Relaxed structures: F-43m AlSb(110) on Cmce BaSiN2(010)

3 cells of AlSb(110) on 2 of BaSiN2(010), with [1-1-2] along [001]; the film is strained by +4.9% and +0.3% in the plane and −1.3% along its normal. The learned potential PET-MAD placed the film on the substrate, for up to three pairs of terminations. DFT then relaxed up to 6 Å on each side of the interface, with the rest of the substrate held and the rest of the film rigid, and the same atoms of each slab alone.

The interface (33 Al, 32 Ba, 64 N, 33 Sb and 32 Si atoms), relaxed in r2SCAN+rVV10:
194
Lattice="0 7.5741 0 -11.1989 0 0 0 0 60.48" pbc="T T F"
Ba -8.394 0.371 7.17
Ba -2.795 0.371 7.17
Ba -11.195 3.434 7.163
Ba -5.595 3.434 7.163
N -5.6 0.67 7.878
N 0 0.67 7.878
N -8.398 3.132 7.879
N -2.798 3.132 7.879
N -9.798 5.685 7.965
N -6.998 5.688 7.962
N -4.199 5.685 7.965
N -1.398 5.688 7.962
Si -8.396 4.818 8.444
Si -2.797 4.818 8.444
Si -11.197 6.558 8.443
Si -5.598 6.558 8.443
Si -11.196 1.087 9.604
Si -5.597 1.087 9.604
Si -8.396 2.716 9.606
Si -2.796 2.716 9.606
N -9.796 1.901 10.167
N -6.998 1.9 10.168
N -4.196 1.901 10.167
N -1.398 1.9 10.168
N -8.396 4.391 10.177
N -2.797 4.391 10.177
N -11.197 6.987 10.174
N -5.598 6.987 10.174
Ba -11.198 4.317 10.899
Ba -5.598 4.317 10.899
Ba -8.395 7.06 10.897
Ba -2.796 7.06 10.897
Ba -5.599 0.492 12.846
Ba 0 0.492 12.846
Ba -8.399 3.295 12.846
Ba -2.8 3.295 12.846
N -8.399 0.611 13.562
N -2.8 0.611 13.562
N -5.599 3.176 13.562
N 0 3.176 13.562
N -9.799 5.681 13.611
N -6.999 5.681 13.611
N -4.2 5.681 13.611
N -1.4 5.681 13.611
Si -5.599 4.85 14.156
Si 0 4.85 14.156
Si -8.399 6.511 14.156
Si -2.8 6.511 14.156
Si -8.399 1.063 15.277
Si -2.8 1.063 15.277
Si -5.599 2.724 15.277
Si 0 2.724 15.277
N -9.799 1.893 15.822
N -6.999 1.893 15.822
N -4.2 1.893 15.822
N -1.4 1.893 15.822
N -5.599 4.398 15.871
N 0 4.398 15.871
N -8.399 6.963 15.871
N -2.8 6.963 15.871
Ba -8.399 4.279 16.587
Ba -2.8 4.279 16.587
Ba -5.599 7.082 16.587
Ba 0 7.082 16.587
Ba -8.399 0.492 18.531
Ba -2.8 0.492 18.531
Ba -5.599 3.295 18.531
Ba 0 3.295 18.531
N -5.599 0.611 19.247
N 0 0.611 19.247
N -8.399 3.176 19.247
N -2.8 3.176 19.247
N -9.799 5.681 19.297
N -6.999 5.681 19.297
N -4.2 5.681 19.297
N -1.4 5.681 19.297
Si -8.399 4.85 19.842
Si -2.8 4.85 19.842
Si -5.599 6.511 19.842
Si 0 6.511 19.842
Si -5.599 1.063 20.962
Si 0 1.063 20.962
Si -8.399 2.724 20.962
Si -2.8 2.724 20.962
N -9.799 1.893 21.507
N -6.999 1.893 21.507
N -4.2 1.893 21.507
N -1.4 1.893 21.507
N -8.399 4.398 21.557
N -2.8 4.398 21.557
N -5.599 6.963 21.557
N 0 6.963 21.557
Ba -5.599 4.279 22.272
Ba 0 4.279 22.272
Ba -8.399 7.082 22.272
Ba -2.8 7.082 22.272
Ba -5.602 0.519 24.228
Ba 0.001 0.512 24.236
Ba -8.402 3.255 24.233
Ba -2.803 3.255 24.227
N -8.414 0.57 24.93
N -2.786 0.574 24.922
N -5.606 3.203 24.915
N -0.009 3.188 24.936
N -9.8 5.659 24.93
N -7.001 5.681 24.942
N -4.203 5.68 24.932
N -1.402 5.664 24.921
Si -5.601 4.87 25.509
Si -0.005 4.864 25.514
Si -8.41 6.473 25.517
Si -2.795 6.475 25.506
Si -8.414 1.006 26.67
Si -2.794 1.006 26.662
Si -5.603 2.76 26.654
Si -0.007 2.761 26.677
N -9.808 1.884 27.116
N -7.007 1.885 27.082
N -4.203 1.88 27.074
N -1.405 1.884 27.133
N -5.596 4.432 27.223
N -0.009 4.442 27.229
N -8.419 6.904 27.234
N -2.789 6.902 27.218
Ba -5.596 7.197 27.933
Ba -8.402 4.134 27.99
Ba -2.804 4.144 27.995
Ba -0.025 7.194 28.048
Sb -5.316 0.299 31.445
Sb -9.077 2.768 31.371
Sb -1.589 5.344 31.374
Al -0.421 3.068 32.137
Al -7.883 0.529 32.167
Al -4.133 5.614 32.215
Al -4.414 1.394 33.705
Sb -1.672 1.379 33.741
Al -8.176 3.88 33.653
Sb -5.42 3.896 33.749
Sb -9.152 6.405 33.742
Al -0.701 6.429 33.672
Al -8.153 0.15 35.882
Sb -5.401 0.149 35.866
Sb -9.13 2.672 35.857
Al -0.68 2.679 35.889
Al -4.423 5.204 35.886
Sb -1.67 5.198 35.856
Al -4.43 1.41 38.026
Sb -1.678 1.4 38.026
Al -8.163 3.935 38.026
Sb -5.411 3.924 38.026
Sb -9.144 6.449 38.026
Al -0.697 6.46 38.026
Al -8.163 0.148 40.178
Sb -5.411 0.137 40.178
Sb -9.144 2.662 40.178
Al -0.697 2.673 40.178
Al -4.43 5.197 40.178
Sb -1.678 5.187 40.178
Al -4.43 1.41 42.33
Sb -1.678 1.4 42.331
Al -8.163 3.935 42.33
Sb -5.411 3.924 42.331
Sb -9.144 6.449 42.331
Al -0.697 6.46 42.33
Al -8.163 0.148 44.482
Sb -5.411 0.137 44.483
Sb -9.144 2.662 44.483
Al -0.697 2.673 44.482
Al -4.43 5.197 44.482
Sb -1.678 5.187 44.483
Al -4.43 1.41 46.634
Sb -1.678 1.4 46.635
Al -8.163 3.935 46.634
Sb -5.411 3.924 46.635
Sb -9.144 6.449 46.635
Al -0.697 6.46 46.634
Al -8.154 0.153 48.777
Sb -5.393 0.152 48.798
Sb -9.126 2.676 48.798
Al -0.688 2.678 48.777
Al -4.421 5.203 48.777
Sb -1.66 5.201 48.798
Sb -1.695 1.372 50.919
Sb -5.428 3.897 50.919
Sb -9.161 6.421 50.919
Al -4.442 1.389 51.012
Al -8.175 3.913 51.012
Al -0.71 6.438 51.012
Al -7.914 0.539 52.521
Al -0.448 3.064 52.521
Al -4.181 5.589 52.521
Sb -5.347 0.287 53.283
Sb -9.08 2.812 53.283
Sb -1.614 5.337 53.283

The strained slab of F-43m AlSb(110) alone (33 Al and 33 Sb atoms), relaxed in r2SCAN+rVV10:
66
Lattice="0 7.5741 0 -11.1989 0 0 0 0 35.84" pbc="T T F"
Sb -5.327 0.293 6.969
Sb -9.064 2.818 6.97
Sb -1.599 5.341 6.97
Al -7.896 0.545 7.731
Al -0.435 3.067 7.732
Al -4.169 5.591 7.731
Al -4.428 1.39 9.241
Al -8.163 3.911 9.243
Al -0.694 6.437 9.24
Sb -1.678 1.373 9.336
Sb -5.414 3.9 9.336
Sb -9.144 6.422 9.336
Sb -5.38 0.149 11.452
Al -8.139 0.154 11.473
Sb -9.114 2.674 11.454
Al -0.671 2.679 11.474
Al -4.405 5.203 11.474
Sb -1.647 5.199 11.451
Al -4.417 1.407 13.613
Sb -1.665 1.397 13.614
Al -8.15 3.932 13.613
Sb -5.398 3.921 13.614
Sb -9.131 6.446 13.614
Al -0.684 6.457 13.613
Al -8.15 0.145 15.765
Sb -5.398 0.134 15.766
Sb -9.131 2.659 15.766
Al -0.684 2.67 15.765
Al -4.417 5.194 15.765
Sb -1.665 5.184 15.766
Al -4.417 1.407 17.917
Sb -1.665 1.397 17.918
Al -8.15 3.932 17.917
Sb -5.398 3.921 17.918
Sb -9.131 6.446 17.918
Al -0.684 6.457 17.917
Al -8.15 0.145 20.069
Sb -5.398 0.134 20.07
Sb -9.131 2.659 20.07
Al -0.684 2.67 20.069
Al -4.417 5.194 20.069
Sb -1.665 5.184 20.07
Al -4.417 1.407 22.221
Sb -1.665 1.397 22.222
Al -8.15 3.932 22.221
Sb -5.398 3.921 22.222
Sb -9.131 6.446 22.222
Al -0.684 6.457 22.221
Sb -5.38 0.149 24.386
Al -8.141 0.15 24.364
Sb -9.113 2.673 24.386
Al -0.675 2.675 24.364
Al -4.408 5.2 24.364
Sb -1.647 5.198 24.386
Sb -1.682 1.369 26.506
Sb -5.415 3.893 26.506
Sb -9.148 6.418 26.506
Al -4.429 1.385 26.599
Al -8.162 3.91 26.599
Al -0.697 6.435 26.599
Al -7.901 0.536 28.108
Al -0.435 3.061 28.108
Al -4.168 5.585 28.108
Sb -5.334 0.284 28.871
Sb -9.067 2.809 28.871
Sb -1.601 5.333 28.871
